Relaxed structures: Pnma MoO3(100) on P-3m1 Mg3Sb2(0001)

6 cells of MoO3(100) on 5 of Mg3Sb2(0001), with [001] along [1-100]; the film is strained by +3.0% and +1.2% in the plane and −2.4% along its normal. The learned potential PET-MAD placed the film on the substrate, for up to three pairs of terminations. DFT then relaxed up to 6 Å on each side of the interface, with the rest of the substrate held and the rest of the film rigid, and the same atoms of each slab alone.

The interface (60 Mg, 36 Mo, 108 O and 40 Sb atoms), relaxed in r2SCAN+rVV10:
244
Lattice="0 7.8965 0 -11.3976 -3.9483 0 0 0 61.44" pbc="T T F"
Mg -9.12 -2.626 6.798
Mg -6.841 1.322 6.798
Mg -2.282 1.322 6.798
Mg -4.561 5.27 6.798
Mg -0.002 5.27 6.798
Sb -6.84 -1.31 7.509
Sb -9.12 2.638 7.509
Sb -4.561 2.638 7.509
Sb -0.002 2.638 7.509
Sb -2.281 6.586 7.509
Mg -11.39 -3.945 9.246
Mg -9.11 0.003 9.246
Mg -4.551 0.003 9.246
Mg -6.831 3.952 9.246
Mg -2.272 3.952 9.246
Sb -9.117 -2.633 10.834
Sb -6.838 1.315 10.834
Sb -2.279 1.315 10.834
Sb -4.558 5.263 10.834
Sb 0.001 5.263 10.834
Mg -6.839 -1.316 11.84
Mg -9.118 2.632 11.84
Mg -4.559 2.632 11.84
Mg 0 2.632 11.84
Mg -2.28 6.58 11.84
Mg -9.118 -2.632 13.758
Mg -6.839 1.316 13.758
Mg -2.28 1.316 13.758
Mg -4.559 5.264 13.758
Mg 0 5.264 13.758
Sb -6.839 -1.316 14.763
Sb -9.118 2.632 14.763
Sb -4.559 2.632 14.763
Sb 0 2.632 14.763
Sb -2.28 6.58 14.763
Mg -9.118 0 16.4
Mg -4.559 0 16.4
Mg 0 0 16.4
Mg -6.839 3.948 16.4
Mg -2.28 3.948 16.4
Sb -9.118 -2.632 18.038
Sb -6.839 1.316 18.038
Sb -2.28 1.316 18.038
Sb -4.559 5.264 18.038
Sb 0 5.264 18.038
Mg -6.839 -1.316 19.043
Mg -9.118 2.632 19.043
Mg -4.559 2.632 19.043
Mg 0 2.632 19.043
Mg -2.28 6.58 19.043
Mg -9.118 -2.632 20.961
Mg -6.839 1.316 20.961
Mg -2.28 1.316 20.961
Mg -4.559 5.264 20.961
Mg 0 5.264 20.961
Sb -6.839 -1.316 21.966
Sb -9.118 2.632 21.966
Sb -4.559 2.632 21.966
Sb 0 2.632 21.966
Sb -2.28 6.58 21.966
Mg -9.118 0 23.604
Mg -4.559 0 23.604
Mg 0 0 23.604
Mg -6.839 3.948 23.604
Mg -2.28 3.948 23.604
Sb -9.118 -2.632 25.241
Sb -6.839 1.316 25.241
Sb -2.28 1.316 25.241
Sb -4.559 5.264 25.241
Sb 0 5.264 25.241
Mg -6.839 -1.316 26.246
Mg -9.118 2.632 26.246
Mg -4.559 2.632 26.246
Mg 0 2.632 26.246
Mg -2.28 6.58 26.246
Mg -9.118 -2.632 28.164
Mg -6.839 1.316 28.164
Mg -2.28 1.316 28.164
Mg -4.559 5.264 28.164
Mg 0 5.264 28.164
Sb -11.394 -1.316 29.122
Sb -6.835 -1.309 29.121
Sb -9.119 2.632 29.12
Sb -4.559 2.627 29.113
Sb -2.281 6.588 29.121
Mg -9.083 0.09 30.886
Mg -0.042 0.083 30.875
Mg -6.811 3.971 30.868
Mg -2.335 3.981 30.869
Mg -4.59 0.163 30.99
Sb -9.103 -2.538 32.31
Sb -4.598 5.331 32.323
Sb -0.086 5.36 32.305
Sb -2.284 1.5 32.442
Sb -6.896 1.502 32.461
Mg -6.848 -1.175 33.407
Mg -2.368 6.725 33.395
Mg -11.307 -1.164 33.528
Mg -9.3 2.781 33.524
Mg -4.607 2.948 33.971
O -6.533 -0.959 35.319
O -10.515 -0.867 35.311
O -10.07 3.082 35.314
O -2.653 6.932 35.311
O -6.071 3.121 35.365
O -3.125 3.096 35.358
Mo -6.494 -0.718 37.034
Mo -2.696 -0.743 37.027
Mo -10.317 -0.637 37.03
Mo -2.724 3.22 37.044
Mo -10.271 3.312 37.032
O -10.28 -2.846 37.115
O -10.294 1.1 37.118
O -6.516 1.071 37.105
O -2.677 1.061 37.103
Mo -6.461 3.247 37.053
O -6.533 5.027 37.184
O -2.658 5.014 37.179
O -4.595 -0.849 37.44
O -8.443 -0.874 37.463
O -8.388 3.058 37.492
O -0.786 3.063 37.487
O -0.73 7.028 37.457
O -4.596 3.106 37.589
O -10.299 -0.989 39.211
O -6.502 -0.997 39.212
O -6.493 2.933 39.238
O -2.687 2.932 39.234
O -10.278 2.96 39.211
O -2.678 6.892 39.209
O -4.591 0.941 39.561
O -8.405 0.95 39.562
O -0.776 0.952 39.562
O -8.401 4.908 39.56
O -4.591 4.917 39.563
O -0.781 4.909 39.558
Mo -8.397 -1.254 39.742
Mo -4.589 -1.246 39.745
Mo -8.385 2.686 39.744
Mo -4.589 2.679 39.748
Mo -0.795 2.688 39.744
Mo -0.783 6.644 39.742
O -8.386 -1.055 41.402
O -4.587 -1.055 41.402
O -8.386 2.893 41.402
O -4.587 2.893 41.402
O -0.788 2.893 41.402
O -0.788 6.842 41.402
O -10.285 -3.026 41.96
O -10.285 0.922 41.96
O -6.486 0.922 41.96
O -2.686 0.922 41.96
O -6.486 4.87 41.96
O -2.686 4.87 41.96
Mo -10.286 -3.226 43.624
Mo -10.286 0.722 43.624
Mo -6.487 0.722 43.624
Mo -2.688 0.722 43.624
Mo -6.487 4.67 43.624
Mo -2.688 4.67 43.624
O -10.286 -1.009 43.818
O -6.487 -1.009 43.818
O -10.286 2.939 43.818
O -6.487 2.939 43.818
O -2.688 2.939 43.818
O -2.688 6.887 43.818
O -8.385 1.011 44.107
O -4.586 1.011 44.107
O -0.787 1.011 44.107
O -8.385 4.959 44.107
O -4.586 4.959 44.107
O -0.787 4.959 44.107
O -10.287 -2.885 45.9
O -10.287 1.063 45.9
O -6.487 1.063 45.9
O -2.688 1.063 45.9
O -6.487 5.011 45.9
O -2.688 5.011 45.9
O -8.387 -0.866 46.19
O -4.588 -0.866 46.19
O -8.387 3.082 46.19
O -4.588 3.082 46.19
O -0.789 3.082 46.19
O -0.789 7.031 46.19
Mo -8.387 -2.597 46.382
Mo -8.387 1.351 46.382
Mo -4.588 1.351 46.382
Mo -0.789 1.351 46.382
Mo -4.588 5.3 46.382
Mo -0.789 5.3 46.382
O -8.388 -2.795 48.045
O -8.388 1.153 48.045
O -4.588 1.153 48.045
O -0.789 1.153 48.045
O -4.588 5.102 48.045
O -0.789 5.102 48.045
O -10.286 -0.819 48.605
O -6.487 -0.819 48.605
O -2.688 -0.819 48.605
O -10.286 3.129 48.605
O -6.487 3.129 48.605
O -2.688 3.129 48.605
Mo -10.284 -0.625 50.267
Mo -6.485 -0.625 50.267
Mo -2.686 -0.625 50.267
Mo -10.284 3.323 50.267
Mo -6.485 3.323 50.267
Mo -2.686 3.323 50.267
O -10.293 -2.846 50.464
O -10.293 1.102 50.464
O -6.494 1.102 50.464
O -2.695 1.102 50.464
O -6.494 5.05 50.464
O -2.695 5.05 50.464
O -8.394 -0.905 50.745
O -4.594 -0.905 50.745
O -8.394 3.043 50.745
O -4.594 3.043 50.745
O -0.795 3.043 50.745
O -0.795 6.991 50.745
O -10.293 -0.955 52.55
O -6.494 -0.955 52.55
O -10.293 2.993 52.55
O -6.494 2.994 52.55
O -2.695 2.994 52.55
O -2.695 6.942 52.55
O -8.393 0.975 52.853
O -4.594 0.975 52.853
O -0.795 0.975 52.853
O -8.393 4.923 52.853
O -4.594 4.923 52.853
O -0.795 4.923 52.853
Mo -8.388 -1.242 53.039
Mo -4.589 -1.242 53.039
Mo -8.388 2.707 53.039
Mo -4.589 2.706 53.039
Mo -0.79 2.707 53.039
Mo -0.79 6.655 53.039
O -8.392 -1.035 54.692
O -4.593 -1.034 54.692
O -8.392 2.914 54.692
O -4.593 2.914 54.692
O -0.793 2.914 54.692
O -0.793 6.862 54.692

The strained slab of Pnma MoO3(100) alone (36 Mo and 108 O atoms), relaxed in r2SCAN+rVV10:
144
Lattice="0 7.8965 0 -11.3976 -3.9483 0 0 0 33.6" pbc="T T F"
O -10.267 -0.834 7.183
O -6.469 -0.835 7.183
O -2.67 -0.836 7.184
O -10.267 3.113 7.184
O -6.47 3.114 7.183
O -2.669 3.113 7.184
Mo -10.268 -0.632 8.837
Mo -6.468 -0.632 8.837
Mo -2.669 -0.633 8.837
Mo -10.268 3.316 8.837
Mo -6.468 3.316 8.837
Mo -2.669 3.316 8.837
O -10.269 -2.849 9.025
O -10.268 1.099 9.024
O -6.468 1.099 9.024
O -2.669 1.099 9.024
O -6.467 5.048 9.024
O -2.67 5.047 9.024
O -8.368 -0.916 9.32
O -4.569 -0.917 9.319
O -8.368 3.031 9.319
O -4.569 3.032 9.319
O -0.769 3.031 9.319
O -0.769 6.98 9.319
O -10.268 -0.99 11.115
O -6.468 -0.99 11.115
O -10.268 2.958 11.115
O -6.468 2.958 11.115
O -2.669 2.958 11.116
O -2.669 6.906 11.116
O -8.368 0.945 11.403
O -4.568 0.946 11.403
O -0.77 0.946 11.403
O -8.368 4.894 11.403
O -4.568 4.894 11.403
O -0.77 4.894 11.403
Mo -8.368 -1.277 11.594
Mo -4.569 -1.276 11.595
Mo -8.368 2.672 11.594
Mo -4.569 2.672 11.595
Mo -0.769 2.672 11.595
Mo -0.769 6.62 11.595
O -8.367 -1.073 13.253
O -4.568 -1.073 13.253
O -8.367 2.875 13.253
O -4.568 2.875 13.253
O -0.769 2.875 13.253
O -0.769 6.824 13.253
O -10.266 -3.044 13.811
O -10.266 0.904 13.811
O -6.467 0.904 13.811
O -2.668 0.904 13.811
O -6.467 4.852 13.811
O -2.668 4.852 13.811
Mo -10.267 -3.244 15.475
Mo -10.267 0.704 15.475
Mo -6.468 0.704 15.475
Mo -2.669 0.704 15.475
Mo -6.468 4.652 15.475
Mo -2.669 4.652 15.475
O -10.267 -1.027 15.67
O -6.468 -1.027 15.67
O -10.267 2.921 15.67
O -6.468 2.921 15.67
O -2.669 2.921 15.67
O -2.669 6.869 15.67
O -8.367 0.993 15.958
O -4.567 0.993 15.958
O -0.768 0.993 15.958
O -8.367 4.941 15.958
O -4.567 4.941 15.958
O -0.768 4.941 15.958
O -10.268 -2.903 17.751
O -10.268 1.045 17.751
O -6.469 1.045 17.751
O -2.669 1.045 17.751
O -6.469 4.993 17.751
O -2.669 4.993 17.751
O -8.368 -0.884 18.041
O -4.569 -0.884 18.041
O -8.368 3.064 18.041
O -4.569 3.064 18.041
O -0.77 3.064 18.041
O -0.77 7.013 18.041
Mo -8.369 -2.615 18.233
Mo -8.369 1.333 18.233
Mo -4.569 1.333 18.233
Mo -0.77 1.333 18.233
Mo -4.569 5.282 18.233
Mo -0.77 5.282 18.233
O -8.369 -2.813 19.896
O -8.369 1.135 19.896
O -4.57 1.135 19.896
O -0.77 1.135 19.896
O -4.57 5.084 19.896
O -0.77 5.084 19.896
O -10.268 -0.837 20.456
O -6.468 -0.837 20.456
O -2.669 -0.837 20.456
O -10.268 3.111 20.456
O -6.468 3.111 20.456
O -2.669 3.111 20.456
Mo -10.265 -0.643 22.118
Mo -6.466 -0.643 22.118
Mo -2.667 -0.643 22.118
Mo -10.265 3.305 22.118
Mo -6.466 3.305 22.118
Mo -2.667 3.305 22.118
O -10.275 -2.864 22.316
O -10.275 1.084 22.316
O -6.476 1.084 22.316
O -2.676 1.084 22.316
O -6.476 5.032 22.316
O -2.676 5.032 22.316
O -8.375 -0.923 22.596
O -4.575 -0.923 22.596
O -8.375 3.025 22.596
O -4.575 3.025 22.596
O -0.776 3.025 22.596
O -0.776 6.973 22.596
O -10.274 -0.973 24.401
O -6.475 -0.973 24.401
O -10.274 2.976 24.401
O -6.475 2.975 24.401
O -2.676 2.976 24.401
O -2.676 6.924 24.401
O -8.375 0.957 24.704
O -4.575 0.957 24.704
O -0.776 0.957 24.704
O -8.375 4.905 24.704
O -4.575 4.905 24.704
O -0.776 4.905 24.704
Mo -8.369 -1.26 24.89
Mo -4.57 -1.26 24.89
Mo -8.369 2.688 24.89
Mo -4.57 2.688 24.89
Mo -0.771 2.688 24.89
Mo -0.771 6.637 24.89
O -8.373 -1.052 26.543
O -4.574 -1.052 26.543
O -8.373 2.896 26.543
O -4.574 2.896 26.543
O -0.775 2.896 26.543
O -0.775 6.844 26.543
